Relaxed point defects in Te5SCd6 (P-421m)

Each is one defect in a periodic cell, named by the atoms that it adds and removes. Nearby atoms may have rearranged, and its site needn't be the most stable one. Unless it was free, the lattice is the bulk crystal's, which may come from another functional.

One Cd vacancy (Cd47S8Te40, net moment 1.7 μB), relaxed in r2SCAN+rVV10:
95
Lattice="12.8186 0 0 12.8186 12.8186 0 0 0 19.1604" pbc="T T T"
Te 6.406 0 0
Te 9.61 3.207 0.023
Te 6.418 6.405 0.022
Te 9.614 9.611 0
Te 16.019 9.623 0.022
Te 12.821 12.815 0.023
Cd 4.939 1.734 1.671
Cd 11.366 1.752 1.687
Cd 7.881 4.674 1.708
Cd 14.296 4.682 1.673
Cd 11.348 8.143 1.671
Cd 17.754 8.14 1.681
Cd 14.288 11.086 1.708
Cd 20.697 11.083 1.661
Te 3.199 0.025 3.136
Te 9.613 -0.001 3.107
Te 9.638 6.404 3.136
Te 16.025 6.411 3.115
S 6.396 3.197 3.186
S 12.831 3.217 3.175
S 12.811 9.601 3.186
S 19.234 9.62 3.17
Cd 7.926 1.701 4.622
Cd 20.735 8.102 4.615
Cd 11.315 11.131 4.622
Cd 17.716 11.121 4.615
Cd 14.399 1.795 4.679
Cd 4.818 4.626 4.659
Cd 11.409 4.785 4.679
Cd 14.24 8.022 4.659
Te 19.207 6.391 6.248
Te 16.005 9.593 6.248
Te 6.377 0.03 6.29
Te 12.831 0.028 6.263
Te 9.642 3.217 6.263
Te 9.644 9.582 6.29
Te 15.842 3.419 6.429
Te 13.033 6.228 6.429
Cd 4.662 1.668 7.868
Cd 8.063 4.862 7.916
Cd 17.464 7.85 7.924
Cd 11.282 7.867 7.868
Cd 14.476 11.268 7.916
Cd 20.869 11.255 7.918
Cd 11.264 1.65 7.968
Te 13.004 3.39 9.349
Te 6.389 3.223 9.508
Te 15.808 6.194 9.456
Te 12.837 9.594 9.508
Te 19.18 9.567 9.47
Te 3.198 0.035 9.645
Te 9.637 0.023 9.627
Te 9.649 6.403 9.645
Cd 7.956 1.659 11.223
Cd 14.303 1.738 11.172
Cd 11.352 4.689 11.172
Cd 17.567 4.836 11.157
Cd 14.45 7.953 11.157
Cd 20.783 8.05 11.21
Cd 11.273 11.16 11.223
Cd 17.664 11.169 11.21
Te 12.822 0.022 12.869
Te 3.203 3.204 12.887
Te 9.636 3.208 12.869
Te 12.818 6.408 12.887
Te 19.202 6.403 12.86
Te 16.017 9.588 12.86
Te 22.424 9.614 12.888
Te 19.228 12.81 12.888
Cd 8.102 4.901 14.521
Cd 17.53 7.916 14.55
Cd 14.515 11.306 14.521
Cd 4.707 1.51 14.553
Cd 11.12 1.506 14.557
Cd 14.516 4.902 14.554
Cd 11.124 7.911 14.553
Cd 20.923 11.309 14.568
S 9.614 0 16.007
S 9.603 6.404 15.989
S 16.027 6.413 16.008
S 16.018 12.808 15.989
Te 6.417 3.206 16.052
Te 12.815 3.201 16.069
Te 12.82 9.622 16.052
Te 19.223 9.609 16.068
Cd 1.734 1.457 17.505
Cd 8.149 1.478 17.51
Cd 11.071 4.939 17.505
Cd 17.501 4.942 17.508
Cd 8.144 7.866 17.506
Cd 14.556 7.887 17.508
Cd 17.48 11.349 17.506
Cd 23.91 11.353 17.51
Te 3.206 3.201 19.158
Te 12.815 6.411 19.158
